Relaxed structures from a DFT study of Mg on Mo's site in free-standing monolayer 2H-MoS2

They can include metastable forms and reference structures, such as a clean host or a free molecule. Learned potentials proposed many of the starting structures, and made any amorphous part.

A slab (MgMo35S72), relaxed in HSE06:
108
Lattice="18.902 0 0 -9.451 16.3696 0 0 0 19" pbc="T T F"
S 0 1.985 7.937
S -1.582 4.628 7.943
S 1.595 4.614 7.947
S 0.002 7.309 7.947
S 3.156 7.293 7.948
S -4.718 9.997 7.949
S -1.575 10.01 7.949
S 1.569 10.007 7.949
S 4.713 9.989 7.948
S -3.136 12.723 7.948
S -0.005 12.728 7.948
S 3.122 12.713 7.946
S 6.253 12.681 7.946
S -7.778 15.404 7.933
S 4.652 15.426 7.943
S 7.733 15.378 7.937
S -1.566 15.457 7.949
S 3.148 1.818 7.965
S 6.309 1.822 7.952
S 9.456 1.82 7.952
S 12.611 1.819 7.952
S 15.799 1.791 7.982
S 7.883 4.547 7.952
S 11.031 4.544 7.953
S 14.181 4.538 7.952
S 4.735 4.552 7.953
S -3.155 7.293 7.951
S 6.306 7.272 7.953
S 9.455 7.269 7.952
S 12.603 7.27 7.952
S 7.876 9.993 7.952
S 11.028 9.994 7.952
S -6.267 12.699 7.95
S 9.451 12.734 7.965
S -4.681 15.447 7.95
S 1.557 15.455 7.95
Mg -0.003 0.003 9.499
Mo 6.325 0 9.501
Mo 9.449 0 9.501
Mo 4.734 2.732 9.501
Mo 7.884 2.729 9.501
Mo 11.033 2.725 9.501
Mo 14.19 2.72 9.5
Mo -1.537 2.847 9.5
Mo 1.6 2.819 9.501
Mo -3.16 5.482 9.501
Mo 0.003 5.508 9.501
Mo 3.168 5.488 9.501
Mo 6.309 5.456 9.501
Mo 9.457 5.453 9.501
Mo 12.607 5.452 9.501
Mo -4.727 8.187 9.501
Mo -1.575 8.201 9.501
Mo 1.577 8.199 9.501
Mo 4.727 8.184 9.501
Mo 7.88 8.178 9.501
Mo 11.029 8.177 9.5
Mo -6.288 10.892 9.5
Mo -3.145 10.91 9.501
Mo -0.003 10.915 9.501
Mo 3.139 10.904 9.501
Mo 6.282 10.882 9.5
Mo 9.452 10.904 9.5
Mo -7.823 13.604 9.5
Mo -4.699 13.626 9.5
Mo -1.57 13.638 9.501
Mo 1.561 13.633 9.5
Mo 4.682 13.612 9.5
Mo 7.809 13.574 9.5
Mo -6.242 16.342 9.5
Mo 6.217 16.277 9.5
Mo 3.124 16.365 9.5
S 3.148 1.817 11.036
S 6.309 1.822 11.049
S 9.457 1.82 11.049
S 12.611 1.819 11.049
S 15.799 1.791 11.018
S 7.883 4.547 11.049
S 11.032 4.544 11.048
S 14.181 4.538 11.049
S 4.735 4.552 11.049
S 6.306 7.272 11.049
S 9.455 7.269 11.049
S 12.603 7.27 11.049
S 7.877 9.993 11.048
S 11.027 9.995 11.049
S 9.451 12.734 11.035
S -0.001 1.984 11.064
S -1.582 4.628 11.058
S 1.595 4.614 11.055
S -3.155 7.293 11.051
S 0.002 7.309 11.055
S 3.156 7.293 11.054
S -4.718 9.997 11.052
S -1.575 10.01 11.053
S 1.569 10.007 11.053
S 4.713 9.99 11.053
S -6.267 12.7 11.05
S -3.136 12.724 11.053
S -0.005 12.728 11.053
S 3.123 12.713 11.054
S 6.253 12.681 11.054
S -7.779 15.404 11.067
S -4.681 15.447 11.051
S 4.652 15.425 11.058
S 7.733 15.378 11.063
S -1.566 15.457 11.052
S 1.557 15.455 11.051

A slab (MgMo35S72, charge +2), relaxed in HSE06:
108
Lattice="18.902 0 0 -9.451 16.3696 0 0 0 19" pbc="T T F"
S 6.304 1.827 7.949
S 9.45 1.824 7.948
S 12.597 1.826 7.949
S -0.001 1.979 7.935
S 11.022 4.548 7.95
S 14.167 4.546 7.949
S -1.592 4.618 7.943
S 1.591 4.618 7.943
S -3.158 7.288 7.949
S 0 7.302 7.947
S 3.157 7.288 7.95
S 6.305 7.271 7.949
S 9.45 7.27 7.95
S 12.595 7.271 7.948
S -4.717 9.989 7.948
S -1.573 10.004 7.947
S 1.571 10.004 7.947
S 4.716 9.988 7.948
S 7.88 9.995 7.949
S 11.02 9.995 7.948
S -6.247 12.68 7.942
S -3.127 12.717 7.946
S -0.001 12.727 7.946
S 3.125 12.717 7.946
S 6.245 12.681 7.942
S -7.736 15.378 7.934
S -4.656 15.438 7.941
S 4.654 15.437 7.942
S 7.736 15.379 7.934
S -1.56 15.459 7.948
S 1.558 15.459 7.948
S 3.129 1.806 7.97
S 15.772 1.806 7.969
S 4.734 4.546 7.95
S 7.878 4.548 7.95
S 9.45 12.755 7.968
Mg -0.001 -0.001 9.497
Mo 6.326 0.003 9.5
Mo 9.45 0.006 9.5
Mo 12.574 0.003 9.5
Mo 4.726 2.728 9.501
Mo 7.878 2.73 9.5
Mo 11.022 2.73 9.5
Mo 14.175 2.728 9.5
Mo -1.571 2.836 9.501
Mo 1.571 2.836 9.501
Mo -0.001 5.496 9.502
Mo 3.167 5.476 9.502
Mo 6.304 5.457 9.501
Mo 9.45 5.456 9.5
Mo 12.597 5.457 9.5
Mo 15.734 5.476 9.501
Mo -1.578 8.195 9.501
Mo 1.577 8.195 9.501
Mo 4.73 8.18 9.501
Mo 7.876 8.18 9.5
Mo 11.025 8.18 9.5
Mo 14.17 8.18 9.5
Mo -3.143 10.904 9.5
Mo -0.001 10.912 9.5
Mo 3.141 10.904 9.5
Mo 6.29 10.887 9.5
Mo 9.45 10.911 9.5
Mo 12.61 10.887 9.5
Mo -7.78 13.589 9.499
Mo -4.691 13.62 9.5
Mo -1.565 13.637 9.5
Mo 1.563 13.636 9.5
Mo 4.689 13.619 9.5
Mo 7.779 13.59 9.5
Mo -6.208 16.31 9.501
Mo 6.208 16.31 9.499
S 3.129 1.805 11.033
S 15.771 1.805 11.032
S 9.45 12.755 11.031
S 6.305 1.826 11.052
S 9.451 1.824 11.052
S 12.597 1.826 11.052
S -0.001 1.977 11.066
S 4.735 4.545 11.053
S 7.879 4.548 11.051
S 11.022 4.548 11.051
S 14.166 4.546 11.052
S -1.593 4.618 11.06
S 1.591 4.618 11.06
S -3.159 7.289 11.053
S -0.001 7.302 11.056
S 3.157 7.289 11.053
S 6.306 7.272 11.053
S 9.45 7.271 11.051
S 12.595 7.271 11.052
S -4.718 9.989 11.052
S -1.573 10.005 11.054
S 1.571 10.005 11.054
S 4.716 9.989 11.052
S 7.88 9.995 11.051
S 11.02 9.995 11.051
S -6.248 12.681 11.058
S -3.127 12.717 11.054
S -0.001 12.727 11.054
S 3.125 12.717 11.055
S 6.245 12.681 11.058
S -7.738 15.379 11.064
S -4.655 15.437 11.059
S 4.655 15.437 11.058
S 7.737 15.379 11.064
S -1.56 15.458 11.052
S 1.558 15.458 11.052

A slab (MgMo35S72, charge -1, net moment 1 μB), relaxed in r2SCAN+rVV10:
108
Lattice="19.0338 0 0 -9.5169 16.4837 0 0 0 19" pbc="T T F"
S 6.346 1.833 7.943
S 9.519 1.833 7.949
S -0.003 1.977 7.926
S -1.598 4.644 7.941
S 1.595 4.646 7.936
S 4.759 4.58 7.943
S 7.932 4.58 7.946
S -3.176 7.345 7.945
S 3.175 7.347 7.941
S 6.346 7.328 7.946
S 9.517 7.326 7.948
S 12.688 7.326 7.949
S -0.001 7.359 7.941
S -4.748 10.067 7.944
S -1.582 10.08 7.943
S 1.583 10.081 7.944
S 4.748 10.07 7.945
S 7.93 10.074 7.949
S 11.103 10.072 7.949
S -6.306 12.787 7.944
S -3.149 12.808 7.941
S 0.002 12.818 7.945
S 3.151 12.81 7.947
S -7.822 15.512 7.933
S -4.699 15.546 7.935
S 4.7 15.547 7.947
S 7.82 15.513 7.941
S -1.569 15.563 7.943
S 1.573 15.563 7.948
S 3.147 1.823 7.962
S 12.69 1.832 7.952
S 15.884 1.823 7.972
S 11.104 4.579 7.95
S 14.274 4.578 7.952
S 6.305 12.789 7.951
S 9.515 12.835 7.961
Mg 0 0.017 9.501
Mo 9.517 -0.001 9.505
Mo 4.757 2.746 9.496
Mo 7.931 2.748 9.501
Mo 11.103 2.748 9.506
Mo 14.277 2.745 9.508
Mo -1.586 2.843 9.503
Mo 1.586 2.843 9.497
Mo -3.182 5.526 9.505
Mo 0 5.544 9.5
Mo 3.182 5.526 9.498
Mo 6.344 5.496 9.499
Mo 9.517 5.495 9.503
Mo 12.689 5.496 9.506
Mo -4.758 8.246 9.504
Mo 4.758 8.247 9.502
Mo 7.931 8.242 9.503
Mo 11.103 8.242 9.504
Mo -1.587 8.259 9.503
Mo 1.587 8.259 9.502
Mo -6.327 10.97 9.503
Mo -3.162 10.986 9.503
Mo 0 10.992 9.504
Mo 3.162 10.986 9.506
Mo 6.328 10.97 9.506
Mo 9.517 10.99 9.505
Mo -7.875 13.698 9.502
Mo -4.721 13.718 9.5
Mo -1.575 13.731 9.503
Mo 1.575 13.731 9.507
Mo 4.721 13.718 9.509
Mo 7.875 13.698 9.507
Mo -6.272 16.431 9.497
Mo 6.273 16.432 9.508
Mo -3.144 16.48 9.499
Mo 3.144 16.48 9.509
S 3.148 1.824 11.031
S 15.887 1.825 11.042
S 9.519 12.835 11.048
S 6.343 1.833 11.054
S 9.515 1.834 11.059
S 12.689 1.834 11.064
S 0.002 1.978 11.074
S -1.595 4.645 11.064
S 1.597 4.644 11.06
S 4.758 4.578 11.052
S 7.929 4.58 11.056
S 11.102 4.581 11.06
S 14.275 4.58 11.061
S -3.175 7.346 11.063
S 3.175 7.344 11.06
S 6.345 7.325 11.057
S 9.516 7.326 11.059
S 12.688 7.327 11.06
S 0.001 7.357 11.063
S -4.748 10.068 11.063
S -1.583 10.079 11.064
S 1.582 10.078 11.064
S 4.748 10.066 11.065
S 7.931 10.072 11.06
S 11.104 10.073 11.059
S -6.305 12.789 11.059
S -3.151 12.81 11.063
S -0.002 12.817 11.065
S 3.149 12.808 11.069
S 6.306 12.788 11.065
S -7.82 15.514 11.066
S -4.701 15.548 11.062
S 4.701 15.547 11.073
S 7.825 15.515 11.072
S -1.574 15.564 11.062
S 1.57 15.564 11.067

A slab (MgMo35S72, charge -1, net moment 3 μB), relaxed in r2SCAN+rVV10:
108
Lattice="19.0338 0 0 -9.5169 16.4837 0 0 0 19" pbc="T T F"
S 6.346 1.83 7.948
S 9.518 1.831 7.948
S 12.689 1.831 7.948
S 0.001 1.948 7.924
S -1.594 4.634 7.938
S 1.595 4.633 7.938
S 4.76 4.579 7.947
S 7.932 4.578 7.948
S 11.104 4.578 7.949
S 14.276 4.579 7.948
S -3.173 7.341 7.945
S 3.175 7.34 7.943
S 6.346 7.325 7.947
S 9.518 7.325 7.949
S 12.689 7.325 7.949
S 0 7.351 7.942
S -4.746 10.064 7.946
S -1.581 10.076 7.945
S 1.582 10.076 7.944
S 4.747 10.064 7.944
S 7.932 10.072 7.948
S 11.105 10.073 7.949
S -6.3 12.785 7.941
S -3.15 12.807 7.945
S 0 12.815 7.945
S 3.151 12.808 7.943
S 6.302 12.786 7.939
S -7.829 15.508 7.926
S -4.706 15.546 7.94
S 4.707 15.547 7.939
S 7.83 15.509 7.925
S -1.572 15.561 7.945
S 1.573 15.561 7.945
S 3.156 1.82 7.964
S 15.879 1.821 7.964
S 9.518 12.84 7.965
Mg 0 0 9.499
Mo 4.758 2.746 9.502
Mo 7.932 2.746 9.503
Mo 11.103 2.746 9.504
Mo 14.277 2.746 9.502
Mo -1.585 2.83 9.5
Mo 1.587 2.83 9.5
Mo -3.179 5.519 9.502
Mo 0.001 5.533 9.501
Mo 3.181 5.519 9.501
Mo 6.345 5.495 9.502
Mo 9.518 5.494 9.504
Mo 12.69 5.494 9.504
Mo -4.756 8.242 9.505
Mo 4.757 8.242 9.502
Mo 7.931 8.241 9.503
Mo 11.104 8.241 9.504
Mo -1.585 8.254 9.504
Mo 1.587 8.254 9.503
Mo -6.325 10.969 9.505
Mo -3.161 10.982 9.505
Mo 0.001 10.989 9.504
Mo 3.162 10.982 9.503
Mo 6.327 10.969 9.503
Mo 9.518 10.99 9.503
Mo -7.858 13.694 9.503
Mo -4.724 13.716 9.505
Mo -1.575 13.729 9.505
Mo 1.576 13.729 9.504
Mo 4.725 13.716 9.503
Mo 7.859 13.694 9.502
Mo -6.271 16.441 9.502
Mo 6.273 16.441 9.501
Mo -3.146 16.477 9.504
Mo 0.001 16.481 9.504
Mo 3.147 16.477 9.503
S 3.155 1.821 11.038
S 15.881 1.82 11.038
S 9.517 12.841 11.04
S 6.345 1.831 11.058
S 9.518 1.832 11.059
S 12.69 1.831 11.058
S 0.001 1.946 11.075
S -1.593 4.632 11.064
S 1.595 4.632 11.064
S 4.759 4.578 11.057
S 7.931 4.578 11.058
S 11.104 4.578 11.058
S 14.277 4.578 11.058
S -3.173 7.339 11.063
S 0.001 7.349 11.063
S 3.175 7.339 11.061
S 6.346 7.325 11.058
S 9.517 7.325 11.058
S 12.689 7.325 11.059
S -4.746 10.064 11.064
S -1.581 10.075 11.065
S 1.583 10.075 11.063
S 4.748 10.064 11.062
S 7.931 10.073 11.058
S 11.103 10.073 11.059
S -6.301 12.786 11.067
S -3.15 12.808 11.065
S 0.001 12.815 11.065
S 3.152 12.808 11.064
S 6.303 12.786 11.065
S -7.831 15.51 11.076
S -4.707 15.548 11.066
S 4.709 15.547 11.065
S 7.832 15.51 11.076
S -1.572 15.562 11.063
S 1.574 15.562 11.063

A slab (MgMo35S72, charge -1, net moment 1 μB), relaxed in HSE06:
108
Lattice="18.902 0 0 -9.451 16.3696 0 0 0 19" pbc="T T F"
S 0 1.968 7.93
S -1.585 4.611 7.946
S 1.585 4.611 7.945
S -3.153 7.292 7.949
S 0 7.305 7.947
S 3.154 7.293 7.949
S -4.714 9.995 7.95
S -1.571 10.007 7.949
S 1.571 10.007 7.949
S 4.714 9.995 7.949
S -6.258 12.696 7.95
S -3.128 12.718 7.948
S 0 12.726 7.948
S 3.127 12.718 7.948
S 6.258 12.696 7.949
S -7.761 15.399 7.941
S -4.665 15.436 7.944
S 4.666 15.436 7.945
S 7.759 15.397 7.937
S -1.56 15.453 7.949
S 1.56 15.453 7.949
S 3.129 1.81 7.974
S 6.302 1.818 7.953
S 9.451 1.819 7.954
S 12.601 1.818 7.953
S 15.774 1.81 7.975
S 4.727 4.547 7.954
S 7.877 4.547 7.954
S 11.026 4.547 7.954
S 14.176 4.546 7.954
S 6.302 7.274 7.953
S 9.451 7.274 7.954
S 12.6 7.274 7.954
S 7.875 10 7.954
S 11.027 10.001 7.954
S 9.451 12.746 7.968
Mg -0.004 0.014 9.499
Mo 4.726 2.726 9.5
Mo 7.877 2.728 9.5
Mo 11.026 2.728 9.5
Mo 14.177 2.726 9.5
Mo -1.577 2.824 9.5
Mo 1.578 2.824 9.5
Mo -3.16 5.486 9.5
Mo 0 5.504 9.5
Mo 3.16 5.486 9.5
Mo 6.302 5.457 9.5
Mo 9.451 5.456 9.501
Mo 12.601 5.457 9.501
Mo -4.724 8.187 9.501
Mo -1.576 8.2 9.501
Mo 1.576 8.2 9.5
Mo 4.725 8.187 9.5
Mo 7.876 8.183 9.501
Mo 11.026 8.183 9.501
Mo -6.283 10.891 9.501
Mo -3.139 10.907 9.501
Mo 0 10.913 9.501
Mo 3.139 10.907 9.501
Mo 6.283 10.891 9.501
Mo 9.451 10.911 9.501
Mo -7.812 13.596 9.501
Mo -4.687 13.62 9.501
Mo -1.564 13.634 9.501
Mo 1.564 13.634 9.501
Mo 4.687 13.619 9.501
Mo 7.811 13.597 9.501
Mo -6.221 16.318 9.501
Mo 6.223 16.317 9.5
Mo -3.121 16.363 9.501
Mo 0 16.367 9.501
Mo 3.121 16.363 9.501
S 3.129 1.811 11.027
S 6.302 1.818 11.048
S 9.451 1.819 11.047
S 12.601 1.818 11.048
S 15.775 1.809 11.026
S 4.727 4.547 11.047
S 7.876 4.547 11.047
S 11.026 4.547 11.047
S 14.176 4.546 11.047
S 6.302 7.274 11.048
S 9.451 7.273 11.048
S 12.6 7.274 11.048
S 7.875 10 11.048
S 11.027 10.001 11.048
S 9.451 12.746 11.034
S 0.001 1.968 11.07
S -1.585 4.611 11.055
S 1.585 4.611 11.055
S -3.153 7.292 11.052
S 0 7.305 11.053
S 3.154 7.292 11.051
S -4.714 9.995 11.052
S -1.571 10.007 11.053
S 1.571 10.007 11.053
S 4.714 9.995 11.052
S -6.258 12.696 11.052
S -3.128 12.718 11.054
S 0 12.726 11.053
S 3.127 12.718 11.054
S 6.258 12.696 11.052
S -7.761 15.4 11.06
S -4.666 15.437 11.057
S 4.666 15.437 11.056
S 7.759 15.397 11.064
S -1.56 15.454 11.052
S 1.56 15.454 11.052

A slab (MgMo35S72, charge -1, net moment 3 μB), relaxed in HSE06:
108
Lattice="18.902 0 0 -9.451 16.3696 0 0 0 19" pbc="T T F"
S 0 1.945 7.931
S -1.583 4.605 7.945
S 1.584 4.605 7.944
S -3.152 7.29 7.95
S 0 7.301 7.948
S 3.152 7.29 7.95
S -1.57 10.006 7.949
S 1.571 10.006 7.949
S 4.714 9.994 7.95
S -6.255 12.696 7.945
S -3.128 12.719 7.949
S 0 12.726 7.949
S 3.128 12.719 7.949
S 6.255 12.696 7.945
S -7.765 15.396 7.931
S -4.671 15.438 7.945
S 4.671 15.438 7.945
S 7.766 15.396 7.93
S -1.561 15.454 7.95
S 1.561 15.454 7.95
S 3.133 1.809 7.973
S 6.302 1.819 7.954
S 9.451 1.82 7.953
S 12.6 1.819 7.954
S 15.769 1.808 7.974
S 4.726 4.548 7.954
S 7.876 4.547 7.954
S 11.026 4.547 7.954
S 14.176 4.548 7.954
S 6.302 7.275 7.954
S 9.451 7.275 7.954
S 12.6 7.275 7.954
S -4.713 9.994 7.95
S 7.875 10.003 7.954
S 11.027 10.003 7.954
S 9.451 12.752 7.974
Mg -0.001 -0.001 9.499
Mo 4.726 2.729 9.501
Mo 7.877 2.728 9.501
Mo 11.025 2.728 9.501
Mo 14.176 2.728 9.501
Mo -1.577 2.818 9.5
Mo 1.577 2.818 9.5
Mo -3.158 5.483 9.501
Mo 0 5.498 9.501
Mo 3.158 5.483 9.501
Mo 6.301 5.457 9.501
Mo 9.451 5.456 9.501
Mo 12.601 5.457 9.501
Mo -4.724 8.186 9.501
Mo -1.575 8.198 9.501
Mo 1.575 8.198 9.501
Mo 4.724 8.186 9.501
Mo 7.875 8.184 9.501
Mo 11.027 8.184 9.501
Mo -6.282 10.893 9.501
Mo -3.139 10.906 9.501
Mo 0 10.913 9.501
Mo 3.139 10.906 9.501
Mo 6.282 10.893 9.501
Mo 9.451 10.912 9.501
Mo -7.799 13.595 9.501
Mo -4.69 13.621 9.501
Mo -1.564 13.635 9.501
Mo 1.564 13.635 9.501
Mo 4.69 13.62 9.501
Mo 7.799 13.595 9.501
Mo -6.221 16.326 9.501
Mo 6.222 16.326 9.5
Mo -3.124 16.363 9.501
Mo 0 16.367 9.501
Mo 3.124 16.363 9.501
S 3.133 1.809 11.028
S 6.302 1.819 11.047
S 9.451 1.82 11.048
S 12.6 1.819 11.047
S 15.77 1.808 11.027
S 4.726 4.548 11.047
S 7.876 4.547 11.047
S 11.026 4.547 11.047
S 14.176 4.548 11.047
S 6.302 7.275 11.048
S 9.451 7.275 11.047
S 12.6 7.275 11.048
S 7.875 10.003 11.048
S 11.027 10.003 11.048
S 9.451 12.752 11.028
S 0 1.945 11.069
S -1.583 4.605 11.056
S 1.583 4.604 11.056
S -3.152 7.29 11.052
S 0 7.301 11.053
S 3.152 7.29 11.052
S -4.713 9.994 11.052
S -1.57 10.006 11.053
S 1.571 10.006 11.053
S 4.714 9.994 11.052
S -6.255 12.696 11.057
S -3.128 12.719 11.053
S 0 12.726 11.053
S 3.128 12.719 11.053
S 6.255 12.696 11.057
S -7.766 15.397 11.069
S -4.671 15.438 11.057
S 4.672 15.438 11.057
S 7.766 15.397 11.07
S -1.561 15.454 11.052
S 1.561 15.454 11.052

A slab (MgMo35S72, charge -1, net moment 1 μB), relaxed in HSE06:
108
Lattice="18.902 0 0 -9.451 16.3696 0 0 0 19" pbc="T T F"
S 0.003 1.95 7.939
S -1.586 4.603 7.95
S 1.584 4.611 7.944
S -0.001 7.303 7.948
S 3.152 7.293 7.949
S -1.57 10.006 7.949
S 1.57 10.007 7.949
S 4.712 9.995 7.95
S -6.25 12.691 7.946
S -3.125 12.717 7.948
S 0.001 12.727 7.95
S 3.126 12.719 7.949
S 6.25 12.692 7.946
S -7.747 15.385 7.93
S -4.665 15.436 7.946
S 7.764 15.391 7.94
S 3.131 1.804 7.974
S 6.301 1.82 7.954
S 9.451 1.82 7.955
S 12.598 1.82 7.956
S 15.763 1.812 7.97
S 4.725 4.549 7.953
S 7.876 4.548 7.954
S 11.024 4.548 7.955
S 14.173 4.549 7.955
S -3.153 7.289 7.95
S 6.301 7.275 7.954
S 9.45 7.275 7.954
S 12.599 7.275 7.955
S -4.713 9.992 7.95
S 7.874 10.003 7.954
S 11.025 10.003 7.955
S 9.454 12.755 7.975
S 4.672 15.441 7.951
S -1.559 15.454 7.95
S 1.562 15.455 7.951
Mo 4.723 2.73 9.5
Mo 7.876 2.729 9.501
Mo 11.024 2.73 9.503
Mo 14.174 2.729 9.503
Mo -1.582 2.807 9.501
Mo 1.569 2.822 9.5
Mo -3.161 5.483 9.502
Mo 0 5.501 9.5
Mo 3.159 5.486 9.5
Mo 6.3 5.457 9.5
Mo 9.45 5.457 9.502
Mo 12.599 5.458 9.502
Mo -4.724 8.185 9.502
Mo -1.575 8.197 9.501
Mo 1.574 8.199 9.501
Mo 4.722 8.187 9.501
Mo 7.875 8.184 9.501
Mo 11.026 8.184 9.501
Mo -6.28 10.89 9.501
Mo -3.138 10.905 9.501
Mo 0 10.913 9.502
Mo 3.138 10.907 9.502
Mo 6.28 10.89 9.501
Mo 9.449 10.914 9.501
Mo -7.794 13.591 9.5
Mo -4.685 13.618 9.501
Mo -1.562 13.634 9.502
Mo 1.564 13.635 9.503
Mo 4.687 13.619 9.503
Mo 7.792 13.599 9.502
Mo -6.216 16.324 9.5
Mo 6.229 16.336 9.503
Mg -9.439 16.363 9.5
Mo -3.121 16.363 9.501
Mo 0.001 16.368 9.502
Mo 3.122 16.365 9.503
S 3.131 1.804 11.025
S 6.3 1.82 11.047
S 9.449 1.821 11.049
S 15.764 1.812 11.034
S 4.725 4.548 11.047
S 7.875 4.548 11.048
S 11.024 4.548 11.049
S 14.174 4.55 11.049
S 6.3 7.275 11.048
S 9.45 7.275 11.048
S 12.599 7.275 11.049
S 7.874 10.003 11.048
S 11.025 10.003 11.047
S 9.455 12.755 11.027
S 12.598 1.82 11.05
S 0.004 1.95 11.062
S -1.585 4.603 11.053
S 1.584 4.611 11.056
S -3.152 7.29 11.053
S -0.001 7.302 11.054
S 3.152 7.292 11.052
S -4.713 9.993 11.053
S -1.57 10.005 11.053
S 1.57 10.006 11.054
S 4.712 9.994 11.053
S -6.25 12.691 11.055
S -3.125 12.717 11.054
S 0 12.726 11.054
S 3.126 12.719 11.055
S 6.25 12.692 11.058
S -7.747 15.386 11.07
S -4.666 15.437 11.055
S 4.673 15.441 11.054
S 7.765 15.391 11.063
S -1.56 15.454 11.053
S 1.561 15.455 11.054

A slab (MgMo35S72, charge -2), relaxed in r2SCAN+rVV10:
108
Lattice="19.0338 0 0 -9.5169 16.4837 0 0 0 19" pbc="T T F"
S 6.345 1.832 7.945
S 9.518 1.833 7.947
S 12.691 1.832 7.947
S 0 1.974 7.938
S -1.597 4.643 7.941
S 1.597 4.643 7.94
S 4.758 4.581 7.945
S 7.931 4.58 7.947
S 11.105 4.58 7.948
S 14.277 4.58 7.947
S -3.173 7.345 7.942
S 3.173 7.346 7.94
S 6.345 7.329 7.946
S 9.518 7.328 7.947
S 12.691 7.328 7.947
S 0 7.358 7.939
S -4.743 10.066 7.941
S -1.58 10.079 7.941
S 1.58 10.079 7.941
S 4.743 10.066 7.94
S 7.931 10.077 7.946
S 11.104 10.076 7.946
S -6.297 12.782 7.94
S -3.146 12.808 7.939
S 0 12.816 7.941
S 3.147 12.808 7.939
S 6.297 12.782 7.94
S -7.809 15.5 7.937
S -4.7 15.549 7.939
S 4.7 15.548 7.941
S 7.809 15.5 7.939
S -1.57 15.561 7.941
S 1.571 15.561 7.941
S 3.153 1.822 7.959
S 15.883 1.821 7.962
S 9.517 12.846 7.96
Mg 0 0.002 9.496
Mo 4.755 2.747 9.498
Mo 7.932 2.748 9.5
Mo 11.104 2.748 9.502
Mo 14.281 2.746 9.501
Mo -1.584 2.832 9.499
Mo 1.587 2.831 9.497
Mo -3.18 5.528 9.501
Mo 0 5.546 9.5
Mo 3.181 5.529 9.499
Mo 6.344 5.497 9.5
Mo 9.518 5.496 9.501
Mo 12.691 5.497 9.502
Mo -4.754 8.246 9.502
Mo 4.754 8.247 9.5
Mo 7.93 8.245 9.5
Mo 11.105 8.244 9.501
Mo -1.584 8.259 9.502
Mo 1.585 8.259 9.501
Mo -6.321 10.968 9.5
Mo -3.158 10.985 9.501
Mo 0 10.991 9.502
Mo 3.158 10.985 9.501
Mo 6.321 10.968 9.5
Mo 9.517 10.996 9.499
Mo -7.859 13.698 9.497
Mo -4.715 13.714 9.499
Mo -1.573 13.73 9.501
Mo 1.574 13.729 9.502
Mo 4.715 13.713 9.5
Mo 7.859 13.697 9.498
Mo -6.274 16.445 9.497
Mo 6.274 16.443 9.499
Mo -3.141 16.477 9.499
Mo 0 16.48 9.501
Mo 3.141 16.477 9.501
S 3.152 1.821 11.036
S 15.885 1.82 11.037
S 9.518 12.847 11.036
S 6.343 1.832 11.053
S 9.517 1.833 11.056
S 12.692 1.832 11.055
S 0.002 1.972 11.056
S -1.596 4.641 11.059
S 1.598 4.64 11.058
S 4.757 4.58 11.053
S 7.93 4.58 11.054
S 11.104 4.58 11.056
S 14.278 4.579 11.055
S -3.172 7.345 11.062
S 3.173 7.345 11.06
S 6.344 7.328 11.054
S 9.517 7.329 11.055
S 12.69 7.328 11.056
S 0.001 7.357 11.063
S -4.744 10.067 11.061
S -1.58 10.079 11.062
S 1.581 10.078 11.062
S 4.744 10.066 11.061
S 7.931 10.078 11.054
S 11.103 10.078 11.054
S -6.298 12.784 11.058
S -3.148 12.809 11.063
S 0 12.816 11.062
S 3.148 12.808 11.063
S 6.298 12.783 11.058
S -7.81 15.501 11.056
S -4.702 15.55 11.057
S 4.701 15.548 11.06
S 7.812 15.5 11.056
S -1.572 15.562 11.061
S 1.571 15.562 11.061
